Relaxed surfaces of CeHf3O8 (P-1)

Miller indices refer to the conventional cell with roughly a = 5.3 Å, b = 5.5 Å, c = 10.5 Å, alpha = 89.7°, beta = 89.1°, gamma = 81.4°. A slab's termination, or an adsorbate's site, needn't be the most stable one. Unless it was free, the lattice is the bulk crystal's, which may come from another functional.

A (1-12) slab with O added as an adsorbate (6 Ce, 18 Hf and 49 O atoms), relaxed in RPBE with the first 43 atoms held:
73
Lattice="8.2218 0 0 0.3918 12.6672 0 0 0 23.9127" pbc="T T F"
O 5.071 5.195 6.647
O 5.367 8.496 6.752
O 1.02 11.66 6.795
O 2.172 8.723 6.94
O 1.181 1.911 7.021
O 6.146 2.515 6.958
O 0.255 5.258 7.225
O 4.122 11.689 7.155
Ce 6.352 6.628 7.393
Hf 2.012 0.153 7.668
O 8.133 7.966 7.72
Hf 3.964 9.534 7.663
Ce 5.739 0.362 7.825
Hf 8.026 3.158 7.752
Hf 1.696 6.762 7.847
Hf 0.597 9.994 7.864
Hf 4.654 3.672 7.98
O 3.898 1.648 8.286
O 2.896 4.953 8.298
O 7.07 11.087 8.367
O 3.567 7.669 8.79
O 2.27 10.635 8.835
O 6.293 4.363 8.924
O 7.363 1.405 8.986
O 4.917 9.783 9.545
O 0.707 3.34 9.587
O 1.825 0.551 9.721
O 1.181 6.64 9.778
O 6.21 6.827 9.829
O 5.514 12.597 9.962
O 8.319 9.595 10.067
O 4.221 3.411 10.209
Ce 2.259 4.609 10.409
Hf 6.498 10.778 10.437
Hf 4.507 7.952 10.546
Hf 3.701 1.297 10.612
Hf 0.123 1.638 10.801
Hf 7.93 7.65 10.867
Hf 5.939 4.824 10.975
Ce 1.956 10.992 11.004
O 8.217 12.191 11.203
O 4.119 6.007 11.345
O 6.923 3.005 11.451
O 6.222 8.752 11.577
O 2.009 2.378 11.684
O 2.999 8.923 11.693
O 7.585 5.757 11.811
O 3.518 12.258 11.828
O 4.686 1.558 12.423
O 6.177 11.204 12.509
O 1.998 4.954 12.579
O 0.443 7.937 12.704
O 5.414 4.539 13.036
O 8.138 1.284 13.082
O 1.242 10.666 13.07
Hf 7.818 11.992 13.37
Hf 3.679 5.666 13.55
Ce 6.28 2.567 13.577
Hf 1.897 2.787 13.745
Hf 0.325 5.945 13.697
Hf 2.54 8.919 13.662
Hf 4.406 12.391 13.682
O 4.386 7.683 13.789
Ce 6.436 8.705 14.024
O 3.807 10.447 14.229
O 0.165 3.859 14.25
O 5.908 0.389 14.443
O 2.666 1.024 14.396
O 2.067 6.874 14.401
O 3.273 3.967 14.6
O 7.043 6.799 14.675
O 7.506 10.589 15.016
O 8.246 9.355 15.187

A (1-12) slab with O added as an adsorbate (6 Ce, 18 Hf and 49 O atoms), relaxed in RPBE with the first 43 atoms held:
73
Lattice="8.2218 0 0 0.3918 12.6672 0 0 0 23.9127" pbc="T T F"
O 5.071 5.195 6.647
O 5.367 8.496 6.752
O 1.02 11.66 6.795
O 2.172 8.723 6.94
O 1.181 1.911 7.021
O 6.146 2.515 6.958
O 0.255 5.258 7.225
O 4.122 11.689 7.155
Ce 6.352 6.628 7.393
Hf 2.012 0.153 7.668
O 8.133 7.966 7.72
Hf 3.964 9.534 7.663
Ce 5.739 0.362 7.825
Hf 8.026 3.158 7.752
Hf 1.696 6.762 7.847
Hf 0.597 9.994 7.864
Hf 4.654 3.672 7.98
O 3.898 1.648 8.286
O 2.896 4.953 8.298
O 7.07 11.087 8.367
O 3.567 7.669 8.79
O 2.27 10.635 8.835
O 6.293 4.363 8.924
O 7.363 1.405 8.986
O 4.917 9.783 9.545
O 0.707 3.34 9.587
O 1.825 0.551 9.721
O 1.181 6.64 9.778
O 6.21 6.827 9.829
O 5.514 12.597 9.962
O 8.319 9.595 10.067
O 4.221 3.411 10.209
Ce 2.259 4.609 10.409
Hf 6.498 10.778 10.437
Hf 4.507 7.952 10.546
Hf 3.701 1.297 10.612
Hf 0.123 1.638 10.801
Hf 7.93 7.65 10.867
Hf 5.939 4.824 10.975
Ce 1.956 10.992 11.004
O 8.217 12.191 11.203
O 4.119 6.007 11.345
O 6.923 3.005 11.451
O 6.236 8.788 11.595
O 3.037 9.003 11.625
O 1.984 2.349 11.692
O 3.461 12.249 11.828
O 7.526 5.811 11.851
O 4.66 1.53 12.418
O 6.111 11.335 12.441
O 1.946 4.893 12.577
O 0.716 7.89 12.596
O 5.385 4.535 13.049
O 8.104 1.31 13.153
O 1.23 10.704 13.322
Hf 7.639 12.015 13.508
Ce 6.276 2.612 13.597
Hf 3.6 5.541 13.572
Hf 2.483 8.663 13.599
Hf 1.784 2.743 13.742
Hf 4.384 12.429 13.668
Hf 0.205 6.02 13.758
O 4.27 7.561 13.781
Ce 6.003 9.011 14.059
O 4.139 10.355 14.11
O 8.29 3.904 14.275
O 2.584 0.984 14.382
O 5.827 0.5 14.496
O 2.01 6.744 14.494
O 3.218 3.859 14.612
O 7.066 7.108 14.632
O 1.483 10.106 14.651
O 7.127 10.555 14.82

A (1-12) slab (6 Ce, 18 Hf and 48 O atoms), relaxed in RPBE with the first 43 atoms held:
72
Lattice="8.2218 0 0 0.3918 12.6672 0 0 0 23.9127" pbc="T T F"
O 5.071 5.195 6.647
O 5.367 8.496 6.752
O 1.02 11.66 6.795
O 2.172 8.723 6.94
O 1.181 1.911 7.021
O 6.146 2.515 6.958
O 0.255 5.258 7.225
O 4.122 11.689 7.155
Ce 6.352 6.628 7.393
Hf 2.012 0.153 7.668
O 8.133 7.966 7.72
Hf 3.964 9.534 7.663
Ce 5.739 0.362 7.825
Hf 8.026 3.158 7.752
Hf 1.696 6.762 7.847
Hf 0.597 9.994 7.864
Hf 4.654 3.672 7.98
O 3.898 1.648 8.286
O 2.896 4.953 8.298
O 7.07 11.087 8.367
O 3.567 7.669 8.79
O 2.27 10.635 8.835
O 6.293 4.363 8.924
O 7.363 1.405 8.986
O 4.917 9.783 9.545
O 0.707 3.34 9.587
O 1.825 0.551 9.721
O 1.181 6.64 9.778
O 6.21 6.827 9.829
O 5.514 12.597 9.962
O 8.319 9.595 10.067
O 4.221 3.411 10.209
Ce 2.259 4.609 10.409
Hf 6.498 10.778 10.437
Hf 4.507 7.952 10.546
Hf 3.701 1.297 10.612
Hf 0.123 1.638 10.801
Hf 7.93 7.65 10.867
Hf 5.939 4.824 10.975
Ce 1.956 10.992 11.004
O 8.217 12.191 11.203
O 4.119 6.007 11.345
O 6.923 3.005 11.451
O 6.228 8.775 11.584
O 3.034 8.963 11.633
O 1.998 2.382 11.692
O 3.508 12.262 11.826
O 7.52 5.819 11.867
O 4.682 1.53 12.428
O 6.145 11.238 12.489
O 1.945 4.966 12.576
O 0.655 7.93 12.62
O 5.367 4.515 13.046
O 8.148 1.286 13.129
O 1.319 10.647 13.115
Hf 7.784 11.929 13.433
Hf 3.617 5.606 13.549
Ce 6.306 2.572 13.588
Hf 2.514 8.835 13.563
Hf 1.81 2.78 13.744
O 4.299 7.634 13.69
Hf 4.411 12.444 13.661
Hf 0.249 6.067 13.75
Ce 6.077 8.979 14.019
O 3.962 10.343 14.186
O 8.314 3.912 14.257
O 2.642 1.022 14.393
O 5.9 0.419 14.455
O 2.04 6.876 14.475
O 3.194 3.94 14.617
O 7.067 7.109 14.653
O 7.367 10.407 14.766

A (11-2) slab (8 Ce, 24 Hf and 64 O atoms), relaxed in r2SCAN:
96
Lattice="7.0239 0 0 0.2239 13.2542 0 0 0 27.5203" pbc="T T F"
O 1.754 5.926 7.927
O 5.897 13.235 8.188
O 5.804 6.942 8.428
O 0.196 9.706 8.423
O 3.687 3.394 8.466
O 1.905 0.634 8.591
O 0.26 3.605 8.602
O 3.973 10.384 8.597
O 3.445 8.005 8.748
Ce 3.593 5.836 8.821
Hf 5.43 8.898 8.935
Ce 4.066 12.578 9.135
Hf 1.93 2.584 9.199
Hf 2.018 9.403 9.222
Hf 0.285 5.824 9.312
Hf 5.491 2.853 9.436
Hf 0.392 12.887 9.45
O 1.877 11.433 9.835
O 5.45 4.813 9.94
O 0.965 7.715 9.962
O 4.17 1.397 10.119
O 6.979 1.522 10.052
O 2.051 4.837 10.25
O 5.84 11.769 10.28
O 5.319 8.666 10.894
O 2.074 2.376 11.17
O 2.405 9.374 11.315
O 5.526 2.945 11.588
O 7.122 5.934 11.556
O 3.957 6.237 11.627
O 3.683 12.677 11.616
O 0.685 12.821 11.73
Hf 2.159 11.352 12.03
Hf 3.764 1.732 12.134
Ce 0.301 8.264 12.061
Hf 5.424 4.935 12.163
Hf 2.097 5.185 12.26
Hf 5.668 11.862 12.274
Ce 0.337 1.729 12.405
Hf 3.885 8.257 12.419
O 7.164 10.406 12.384
O 3.579 3.837 12.815
O 4.241 10.433 12.791
O 2.092 7.172 12.935
O 5.328 0.614 13.02
O 0.645 3.899 13.045
O 5.615 7.503 13.313
O 2.263 1.13 13.464
O 1.967 11.306 14.056
O 5.639 4.933 14.208
O 3.585 8.537 14.475
O 5.926 11.822 14.5
O 2.138 5.264 14.585
O 7.013 2.003 14.73
O 0.651 8.599 14.706
O 4.09 2.03 15.137
Hf 0.345 4.179 15.101
Ce 3.893 10.707 15.115
Hf 5.586 0.574 15.246
Hf 2.134 7.251 15.26
Hf 5.831 7.501 15.358
Hf 0.467 10.704 15.386
Hf 2.071 1.084 15.49
Ce 3.929 4.172 15.459
O 3.769 12.869 15.791
O 0.274 6.199 15.893
O 5.728 9.491 15.932
O 0.771 13.014 15.904
O 4.132 6.502 15.965
O 1.825 3.062 16.205
O 2.156 10.06 16.35
O 5.935 3.77 16.626
O 5.414 0.667 17.241
O 2.179 7.599 17.27
O 7.084 11.039 17.401
O 4.275 10.914 17.468
O 3.265 4.721 17.558
O 5.804 7.623 17.58
O 2.353 1.003 17.685
Hf 5.763 9.583 18.084
Hf 4.062 12.803 18.07
Hf 3.945 6.612 18.208
Hf 2.212 3.033 18.298
Hf 2.3 9.852 18.322
Ce 0.388 13.113 18.385
Hf 5.824 3.538 18.585
Ce 0.637 6.6 18.7
O 0.785 4.431 18.772
O 0.257 2.052 18.924
O 3.97 8.831 18.919
O 2.325 11.802 18.93
O 4.034 2.73 19.098
O 5.45 5.494 19.093
O 0.543 9.042 19.054
O 5.581 12.455 19.332
O 2.477 6.51 19.593

A (11-2) slab (12 Ce, 36 Hf and 96 O atoms), relaxed in r2SCAN:
144
Lattice="7.0239 0 0 0.2239 13.2542 0 0 0 33.8196" pbc="T T F"
O 1.734 5.925 7.917
O 5.897 13.142 8.181
O 5.821 6.936 8.438
O 3.698 3.392 8.453
O 0.202 9.733 8.473
O 1.899 0.591 8.573
O 3.985 10.357 8.621
O 0.299 3.602 8.666
Ce 3.598 5.819 8.758
O 3.449 7.983 8.78
Hf 5.449 8.876 8.97
Hf 1.966 2.514 9.187
Ce 4.069 12.538 9.157
Hf 0.305 5.814 9.341
Hf 2.036 9.402 9.259
Hf 5.505 2.852 9.448
Hf 0.383 12.84 9.459
O 5.441 4.818 9.949
O 1.899 11.426 9.878
O 6.956 1.473 10.043
O 0.947 7.732 9.974
O 4.132 1.405 10.078
O 2.115 4.944 10.283
O 5.837 11.78 10.329
O 5.306 8.651 10.93
O 2.058 2.383 11.152
O 2.451 9.368 11.348
O 5.532 2.917 11.577
O 0.109 5.932 11.588
O 3.69 12.675 11.649
O 3.996 6.26 11.788
O 0.702 12.818 11.787
Hf 3.761 1.714 12.108
Ce 0.309 8.278 12.054
Hf 2.163 11.339 12.09
Hf 5.438 4.9 12.174
Hf 2.123 5.213 12.3
O 7.181 10.4 12.31
Hf 5.686 11.864 12.33
Ce 0.34 1.724 12.43
Hf 3.916 8.273 12.498
O 3.573 3.813 12.802
O 4.257 10.441 12.877
O 5.323 0.621 13.048
O 2.085 7.236 13.011
O 0.687 3.897 13.077
O 2.281 1.173 13.449
O 5.69 7.611 13.397
O 1.94 11.189 14.112
O 5.635 4.866 14.177
O 6.05 11.803 14.528
O 2.184 5.312 14.625
O 3.687 8.493 14.613
O 0.046 1.923 14.763
O 0.666 8.692 14.912
Hf 0.368 4.223 15.127
O 4.124 2.03 15.211
Ce 3.925 10.777 15.188
Hf 5.569 0.533 15.278
Hf 2.115 7.272 15.281
Hf 5.786 7.687 15.436
Hf 2.102 1.122 15.465
Ce 3.975 4.164 15.474
O 3.784 12.882 15.457
Hf 0.531 10.737 15.594
O 0.204 6.268 15.819
O 0.848 12.961 16.001
O 4.237 6.45 16.108
O 5.714 9.669 16.11
O 1.877 3.124 16.163
O 5.95 3.761 16.543
O 2.308 10.095 16.52
O 5.368 0.395 17.277
O 2.21 7.316 17.299
O 2.417 1.032 17.656
O 5.827 7.742 17.71
O 0.28 10.96 17.712
O 3.67 4.45 17.819
O 4.314 11.143 18.001
Hf 3.986 6.673 18.226
Ce 0.542 13.247 18.345
Hf 2.192 3.035 18.354
O 0.733 4.528 18.362
Hf 5.755 9.723 18.384
Hf 5.748 3.623 18.541
Hf 2.403 10.138 18.539
O 0.17 2.126 18.609
Ce 0.593 6.633 18.631
Hf 4.149 13.188 18.693
O 3.851 8.718 18.908
O 4.248 2.233 19.057
O 0.831 8.917 19.206
O 2.333 12.099 19.194
O 5.492 5.608 19.291
O 5.906 12.544 19.642
O 2.578 6.221 19.708
O 2.013 2.983 20.371
O 5.852 9.799 20.423
O 3.607 0.259 20.743
O 5.995 3.536 20.772
O 2.432 10.174 20.809
O 0.26 6.969 20.942
O 0.72 0.344 21.018
Hf 0.602 9.137 21.321
Ce 3.953 2.432 21.389
Hf 5.856 5.547 21.489
O 4.36 7.011 21.509
Hf 2.395 12.197 21.52
Hf 6.104 12.51 21.646
Hf 0.533 2.442 21.712
Hf 2.355 6.071 21.73
Ce 4.208 9.132 21.766
O 3.815 4.592 22.032
O 0.521 11.15 22.032
O 5.786 1.239 22.243
O 0.828 4.735 22.171
O 4.409 11.478 22.232
O 2.067 8.042 22.471
O 2.236 1.773 22.667
O 6.236 8.76 22.89
O 5.705 5.63 23.49
O 2.403 12.467 23.536
O 0.161 2.751 23.742
O 4.362 2.683 23.777
O 3.571 9.679 23.846
O 2.618 5.985 23.942
O 6.1 12.592 23.871
Hf 5.813 1.304 24.372
Hf 4.134 4.57 24.36
Hf 4.212 11.596 24.479
Hf 2.328 1.643 24.632
Hf 2.482 8.008 24.56
Ce 0.449 4.872 24.662
Hf 6.093 8.534 24.85
O 1.069 9.427 25.04
Ce 0.919 11.591 25.062
O 3.994 0.554 25.153
O 2.394 3.566 25.246
O 0.532 7.054 25.198
O 4.316 7.677 25.347
O 0.596 0.764 25.367
O 5.721 10.475 25.382
O 5.644 4.268 25.639
O 2.784 11.485 25.903

A (112) slab (8 Ce, 24 Hf and 64 O atoms), relaxed in r2SCAN:
96
Lattice="7.0239 0 0 -0.3507 13.0249 0 0 0 27.5297" pbc="T T F"
O 3.237 12.043 7.721
O -0.039 5.264 7.942
O 1.92 7.837 8.134
O 3.937 4.658 8.232
O 0.079 11.461 8.211
O 5.173 1.44 8.27
O 5.322 7.671 8.523
Hf 5.006 12.301 8.646
O 2.223 1.255 8.767
Hf 1.679 5.828 8.818
Ce -0.067 9.249 8.78
O 4.886 10.186 8.787
Ce 0.21 2.272 9.066
Hf 3.698 2.793 9.056
Hf 1.833 12.225 9.077
Hf 5.449 5.701 9.151
Hf 3.553 8.63 9.171
O 1.806 3.789 9.253
O 2.021 10.063 9.663
O 5.584 3.537 9.889
O 3.4 6.658 9.899
O 6.866 0.292 9.969
O 0.359 6.523 10.14
O 3.724 12.493 10.141
O 6.737 9.502 10.886
O 3.513 2.69 11.089
O 3.859 8.957 11.218
O 5.395 5.568 11.337
O 1.424 12.065 11.334
O 0.538 2.396 11.377
Hf 1.724 9.9 11.789
O 1.975 5.282 11.915
Hf 5.446 3.397 11.976
Hf 0.28 0.363 12.07
Hf 0.187 6.378 12.219
Ce 3.6 6.743 12.156
O 1.592 7.907 12.182
O 5.551 11.838 12.163
Ce 3.543 12.918 12.237
Hf 2.075 3.341 12.443
O 5.485 1.43 12.456
Hf 5.363 9.852 12.452
O 2.129 1.143 13.005
O -0.036 4.353 13
O 5.695 7.689 12.954
O 3.247 10.735 13.028
O 0.311 10.191 13.247
O 3.979 4.055 13.263
O 0.124 0.257 14.267
O 3.442 7.146 14.282
O 1.974 3.169 14.524
O 0.506 6.602 14.502
O 3.789 12.984 14.53
O 5.081 9.648 14.576
Hf 2.028 0.97 15.087
O 5.642 2.881 15.073
Hf 5.414 7.484 15.078
Ce 0.21 4.419 15.293
O 2.161 9.43 15.348
Hf 3.566 10.959 15.311
O 5.226 5.499 15.367
Ce 0.153 10.594 15.374
Hf 3.824 3.948 15.46
Hf 5.682 0.914 15.554
O 1.778 12.054 15.615
Hf 2.029 7.437 15.74
O 3.565 1.916 16.153
O 2.329 5.272 16.195
O 5.381 11.769 16.192
O -0.107 8.379 16.312
O 0.59 1.622 16.441
O 4.039 7.834 16.644
O 0.029 4.844 17.388
O 3.394 10.814 17.39
O 5.543 0.774 17.641
O 4.261 4.02 17.56
O 0.352 10.678 17.63
O 1.732 7.274 17.867
O 2.297 0.523 18.277
Hf 0.199 8.706 18.358
Hf 5.328 11.636 18.379
Hf 0.405 1.518 18.474
Ce 3.893 2.04 18.464
Hf 1.92 5.112 18.453
O 5.89 7.15 18.743
Ce 3.819 8.088 18.749
Hf 2.074 11.509 18.712
O 1.88 3.056 18.763
Hf 5.771 5.035 18.884
O 5.454 9.665 19.007
O 5.954 2.872 19.259
O 3.674 5.875 19.319
O -0.184 12.678 19.298
O 1.833 9.5 19.395
O 3.792 12.073 19.588
O 0.516 5.294 19.809

A (1-12) slab (8 Ce, 24 Hf and 64 O atoms), relaxed in r2SCAN:
96
Lattice="8.0317 0 0 0.4365 12.5097 0 0 0 26.6599" pbc="T T F"
O 4.934 5.077 7.885
O 5.425 8.392 8.041
O 0.928 11.504 8.073
O 1.224 1.849 8.217
O 6.045 2.414 8.166
O 2.124 8.507 8.225
O 4.113 11.465 8.354
O 0.298 5.177 8.488
Ce 6.194 6.46 8.691
Hf 1.983 0.083 8.859
Hf 3.962 9.362 8.931
Ce 5.701 0.271 8.99
Hf 7.894 3.078 8.953
Hf 0.608 9.791 9.12
Hf 4.527 3.519 9.18
Hf 1.784 6.581 9.152
O 8.019 7.74 9.429
O 3.832 1.519 9.459
O 2.868 4.776 9.553
O 6.893 10.804 9.619
O 2.29 10.482 9.935
O 6.192 4.261 10.044
O 3.661 7.465 9.954
O 7.282 1.29 10.128
O 0.76 3.227 10.763
O 4.772 9.651 10.818
O 1.844 0.469 10.903
O 1.426 6.463 11.113
O 6.12 6.658 11.062
O 5.506 12.399 11.159
O 8.229 9.507 11.318
O 4.208 3.235 11.377
Ce 2.258 4.43 11.72
Hf 6.416 10.624 11.682
Hf 3.655 1.197 11.784
Hf 7.851 7.487 11.839
Hf 4.367 7.792 11.836
Hf 0.189 1.54 11.967
Hf 5.872 4.724 12.046
Ce 2.045 10.832 12.093
O 4.031 5.781 12.372
O 8.102 12.031 12.408
O 6.788 2.885 12.485
O 2.799 8.824 12.582
O 6.149 8.636 12.665
O 2.023 2.268 12.861
O 7.555 5.597 12.893
O 3.549 11.995 13.044
O 4.602 1.327 13.616
O 0.596 7.724 13.766
O 6.128 11.053 13.799
O 2.002 4.686 13.995
O 5.352 4.497 14.077
O 1.363 10.436 14.175
O 0.049 1.29 14.252
O 4.12 7.54 14.288
Ce 6.106 2.489 14.567
Hf 2.279 8.597 14.614
Hf 7.962 11.781 14.693
Hf 3.784 5.53 14.824
Hf 0.3 5.834 14.821
Ce 5.893 8.891 14.94
Hf 4.496 12.125 14.876
Hf 1.735 2.697 14.977
O 7.954 3.814 15.342
O 3.943 10.087 15.283
O 2.645 0.922 15.501
O 6.725 6.858 15.547
O 2.031 6.664 15.598
O 5.871 0.342 15.757
O 3.379 3.67 15.842
O 7.391 10.094 15.897
O 0.869 12.031 16.532
O 1.959 9.06 16.615
O 5.861 2.84 16.725
O 4.49 5.856 16.706
O 1.258 2.517 17.041
O 5.283 8.546 17.107
O 8.164 5.581 17.231
O 4.319 11.803 17.201
Hf 7.543 3.531 17.54
Hf 6.367 6.74 17.508
Hf 3.624 9.803 17.479
Ce 2.013 0.541 17.67
Hf 4.189 3.959 17.729
Hf 8.289 10.244 17.707
Hf 5.731 0.729 17.801
Ce 1.957 6.861 17.969
O 7.853 8.145 18.172
O 4.038 1.856 18.306
O 6.027 4.814 18.435
O 6.927 11.472 18.443
O 2.106 10.907 18.494
O 7.223 1.817 18.587
O 2.726 4.929 18.619
O 3.217 8.244 18.775

A (-112) slab (8 Ce, 24 Hf and 64 O atoms), relaxed in r2SCAN:
96
Lattice="8.0317 0 0 -0.066 12.5881 0 0 0 26.5817" pbc="T T F"
O 3.03 6.592 7.809
O 6.962 0.325 7.988
O 4.038 9.622 8.085
O 7.879 3.286 8.169
O 7.487 9.832 8.219
O 3.421 3.799 8.264
O 1.972 12.581 8.327
O 6.117 6.579 8.446
Ce 1.931 2.475 8.793
Ce 2.3 8.263 8.792
Hf 0.16 11.677 8.832
Hf 4.323 5.561 8.936
Hf 5.891 8.777 8.877
Hf 6.491 1.933 9.079
Hf 3.646 11.501 9.145
Hf 7.66 5.193 9.232
O 4.633 0.78 9.444
O 5.875 4.1 9.494
O 0.715 6.938 9.555
O 1.924 10.39 9.619
O 5.405 10.571 9.863
O 0.128 1.296 10.016
O 4.16 7.55 9.976
O 1.234 4.219 10.109
O 6.779 8.453 10.681
O 2.731 2.209 10.871
O 3.778 5.179 10.912
O 7.918 11.439 10.856
O 5.995 2.072 11.207
O 7.236 5.655 11.177
O 3.352 11.781 11.172
O 1.983 8.485 11.362
Hf 4.205 1.062 11.612
Hf 0.2 7.427 11.675
Hf 1.66 10.562 11.751
Hf 2.117 3.939 11.926
Ce 5.672 4.275 11.879
Ce 6.1 10.283 11.876
Hf 7.732 0.9 12.012
Hf 3.618 7.17 11.989
O 1.799 6.041 12.316
O 0.481 2.759 12.467
O 4.631 8.888 12.542
O 5.871 12.468 12.454
O 1.193 12.422 12.707
O 0.054 9.464 12.833
O 3.919 3.181 12.873
O 5.057 6.133 13.026
O 2.658 10.408 13.556
O 3.861 0.772 13.709
O 7.66 7.077 13.748
O 6.522 4.12 13.874
O 3.084 7.653 14.04
O 7.3 1.194 14.115
O 1.843 4.074 14.127
O 5.915 10.5 14.266
Hf 0.048 3.054 14.57
Hf 4.097 9.372 14.592
Hf 5.663 0.015 14.655
Ce 1.614 6.259 14.705
Ce 2.042 12.267 14.703
Hf 6.055 5.98 14.831
Hf 7.515 9.114 14.906
Hf 3.575 2.891 14.97
O 5.732 8.056 15.22
O 1.786 1.881 15.375
O 4.363 4.76 15.41
O 0.478 10.886 15.405
O 5.05 1.744 15.711
O 7.829 5.102 15.726
O 3.936 11.362 15.67
O 0.936 8.088 15.901
O 6.481 12.323 16.472
O 7.652 2.658 16.566
O 3.554 8.991 16.606
O 2.309 5.971 16.719
O 5.79 6.152 16.962
O 7 9.603 17.026
O 3.147 3.173 17.137
O 1.84 12.442 17.088
Hf 0.055 11.349 17.35
Hf 4.068 5.04 17.437
Hf 1.29 2.021 17.503
Hf 3.392 10.98 17.646
Hf 7.554 4.865 17.75
Hf 1.823 7.764 17.705
Ce 5.85 1.478 17.789
Ce 5.414 8.278 17.789
O 1.598 9.963 18.136
O 4.36 0.154 18.318
O 5.743 3.96 18.255
O 7.933 0.667 18.412
O 0.228 6.709 18.363
O 3.676 6.919 18.496
O 0.818 3.628 18.594
O 4.684 9.949 18.773

A (010) slab (4 Ce, 12 Hf and 32 O atoms), relaxed in r2SCAN with the first 20 atoms held:
48
Lattice="5.2394 0 0 -0.1845 10.4022 0 0 0 26.1331" pbc="T T F"
O 3.057 9.242 10.923
O 3.272 4.235 11.083
Hf 1.733 0.114 11.504
Hf 1.584 5.359 11.507
Ce 4.519 2.71 11.92
Hf 4.461 7.978 11.871
O 2.821 6.767 12.28
O 2.874 1.392 12.565
O 0.772 9.106 12.852
O 0.98 3.914 12.963
O 0.283 6.414 13.17
O 0.492 1.222 13.281
O 3.629 8.935 13.569
O 3.682 3.56 13.853
Ce 1.984 7.618 14.213
Hf 2.042 2.349 14.262
Hf 4.918 4.968 14.626
Hf 4.77 10.213 14.629
O 3.231 6.093 15.05
O 3.446 1.086 15.21
O -0.061 6.193 7.99
O 0.237 1.089 8.064
O 3.005 8.984 8.182
O 2.94 3.601 8.346
Ce 1.299 7.628 8.721
Hf 1.443 2.365 8.993
Hf 4.084 4.991 9.216
Hf 4.064 10.295 9.213
O 2.522 6.195 9.643
O 2.8 1.174 9.842
O 0.506 3.893 10.022
O 0.292 9.123 10.149
O 0.34 1.286 10.594
O 0.055 6.492 10.625
O 1.208 3.835 15.508
O 0.923 9.042 15.539
O 0.972 1.204 15.984
O 0.757 6.435 16.111
O 3.702 9.154 16.291
O 3.98 4.132 16.49
Hf 2.439 0.033 16.92
Hf 2.419 5.337 16.917
Hf 5.059 7.963 17.141
Ce -0.036 2.699 17.412
O 3.563 6.727 17.787
O 3.498 1.344 17.951
O 1.324 4.134 18.143
O 1.026 9.239 18.069

A (103) slab (8 Ce, 24 Hf and 64 O atoms), relaxed in r2SCAN:
96
Lattice="5.4286 0 0 -2.0001 18.5877 0 0 0 27.3012" pbc="T T F"
O -1.498 17.237 7.654
Ce 0.902 0.653 7.931
O 2.283 2.491 8.209
O 5.079 2.457 8.166
O 1.715 11.718 8.502
Hf 0.917 3.876 9.049
O -0.276 5.678 8.968
O 1.683 14.947 8.973
O 2.133 5.667 9.054
O -1.261 14.862 9.064
O 4.635 0.103 9.249
Hf 2.807 13.226 9.161
Hf 2.963 16.566 9.315
O 2.12 9.075 9.638
O -0.399 9.231 9.587
Hf 3.645 1.854 9.695
Hf 0.81 7.398 9.683
O 2.042 0.375 9.769
Hf 0.869 10.787 10.05
O -0.97 12.435 10.171
O 4.954 3.393 10.489
Ce 3.674 5.342 10.542
O 2.21 3.387 10.59
Ce 0.166 14.713 10.687
O 1.814 12.892 10.827
O -1.254 16.719 10.982
O 1.553 16.665 11.003
O -0.647 7.242 11.073
Hf 3.542 8.939 11.129
O 2.058 7.128 11.228
O 3.622 1.084 11.691
O 2.238 10.592 11.67
Hf 0.092 18.201 11.692
O -0.581 10.544 11.853
Hf 3.565 12.256 12.145
O 3.733 14.324 12.056
O 1.023 1.276 12.262
Hf 1.412 3.299 12.535
O 0.278 5.076 12.549
O 2.863 4.963 12.622
O 1.004 14.778 12.734
Hf 2.75 16.006 12.702
Hf 1.438 6.692 13.165
O 3.056 8.436 13.167
O 1.288 17.651 13.445
O 0.373 8.368 13.465
O -1.34 17.504 13.492
Ce 4.698 0.906 13.605
Ce 0.923 10.449 13.696
O -0.181 2.987 13.836
O -0.468 12.438 13.809
O 2.332 12.291 13.856
O 2.564 2.919 14.134
Hf 4.183 4.663 14.136
Hf 0.871 13.937 14.599
O 2.617 15.165 14.567
O 2.758 6.391 14.679
O -0.086 6.279 14.752
Hf 4.208 8.056 14.766
O -0.831 10.079 15.039
O -0.112 15.619 15.245
Hf 0.056 17.686 15.156
O 0.773 0.811 15.448
O 3.383 0.763 15.631
O 1.998 10.271 15.61
Hf 3.529 11.742 15.609
O 3.563 4.227 16.073
Hf 2.079 2.416 16.172
O 0.839 4.113 16.228
O -0.554 13.223 16.319
O 2.067 13.277 16.298
O 1.807 17.05 16.474
Ce 3.455 15.23 16.614
O 3.411 7.968 16.711
Ce 1.947 6.013 16.759
O 0.666 7.962 16.812
O -0.838 17.508 17.13
Hf 4.752 0.568 17.252
O 3.579 10.98 17.533
Hf 4.81 3.957 17.618
Hf 1.975 9.501 17.606
O 0.592 2.124 17.715
O 3.501 2.28 17.663
Hf 0.657 13.377 17.986
O 0.985 11.252 18.053
Hf 0.814 16.716 18.141
O 3.488 5.688 18.247
O -0.547 15.08 18.237
O 0.468 5.677 18.333
Hf -0.725 7.479 18.252
O 1.937 14.995 18.328
O 1.906 18.225 18.799
O 0.542 8.898 19.135
O 3.338 8.863 19.092
Ce -0.71 10.701 19.37
O -0.31 12.706 19.647

A (100) slab (4 Ce, 12 Hf and 32 O atoms), relaxed in r2SCAN:
48
Lattice="5.4286 0 0 0.096 10.4034 0 0 0 25.6343" pbc="T T F"
O 3.678 1.073 8.05
O 0.662 6.058 8.003
O 3.292 6.477 7.989
O 0.95 1.76 8.095
Ce 4.874 7.517 8.756
Hf 2.068 0.471 9.05
Hf 4.779 2.293 9.129
Hf 2.088 5.491 9.268
O 1.198 9.058 9.445
O 3.539 3.982 9.833
O 0.707 3.979 10.042
O 3.672 9.202 10.033
O 0.517 1.203 10.514
O 3.276 1.393 10.51
O 0.777 6.544 10.587
O 3.414 6.569 10.559
Hf 2.179 8.15 11.196
Hf 4.733 5.07 11.367
Hf 4.676 10.327 11.434
Ce 1.935 2.859 11.603
O 0.512 8.977 12.137
O 2.952 4.49 12.477
O 3.139 9.491 12.536
O 0.104 3.621 12.579
O 4.482 1.172 13.098
O 2.088 7.042 13.055
O 4.668 6.173 13.157
O 1.68 1.686 13.497
Ce 0.258 7.804 14.031
Hf 2.945 0.336 14.2
Hf 2.888 5.593 14.267
Hf 5.442 2.513 14.438
O 1.416 4.119 15.048
O 4.207 4.094 15.075
O 4.345 9.269 15.124
O 1.675 9.46 15.121
O 3.949 1.461 15.601
O 1.485 6.684 15.592
O 4.082 6.68 15.801
O 0.994 1.605 16.189
Hf 0.104 5.172 16.366
Hf 2.842 8.369 16.506
Hf 0.125 10.192 16.584
Ce 2.747 3.146 16.879
O 1.242 8.903 17.539
O 4.329 4.185 17.645
O 1.531 4.604 17.632
O 3.943 9.59 17.585
